Relaxed structures from a DFT study of gaseous InCl3(NH3); name: amminetrichloroindium

They can include metastable forms and fragments. An ion may have rearranged or come apart. Learned potentials proposed many of the starting structures.

The neutral form of InCl3(NH3) (3 Cl, 3 H, 1 In and 1 N atoms, singlet), relaxed in ωB97X-D3(BJ):
8
pbc="F F F"
In -0.365 0.626 0.887
Cl -2.047 -0.785 1.632
Cl -0.984 2.528 -0.286
Cl 1.623 0.68 2.08
N 0.359 -0.619 -0.874
H 0.248 -0.099 -1.74
H 1.34 -0.852 -0.757
H -0.175 -1.481 -0.942

The cation of InCl3(NH3) (3 Cl, 3 H, 1 In and 1 N atoms, charge +1, doublet), relaxed in ωB97X-D3(BJ):
8
pbc="F F F"
In -0.004 0.531 0.907
Cl -2.266 -0.103 1.397
Cl -1.595 2.121 0.076
Cl 1.84 0.717 2.175
N 0.45 -0.665 -0.907
H 0.339 -0.116 -1.758
H 1.407 -1.018 -0.896
H -0.171 -1.469 -0.993

The anion of InCl3(NH3) (3 Cl, 3 H, 1 In and 1 N atoms, charge -1, doublet), relaxed in ωB97X-D3(BJ):
8
pbc="F F F"
In -0.564 0.799 1.068
Cl -2.068 -1.233 1.258
Cl -0.941 2.382 -0.881
Cl 1.803 0.558 1.938
N 0.353 -0.502 -0.676
H 0.27 0.038 -1.53
H 1.323 -0.679 -0.445
H -0.176 -1.363 -0.731
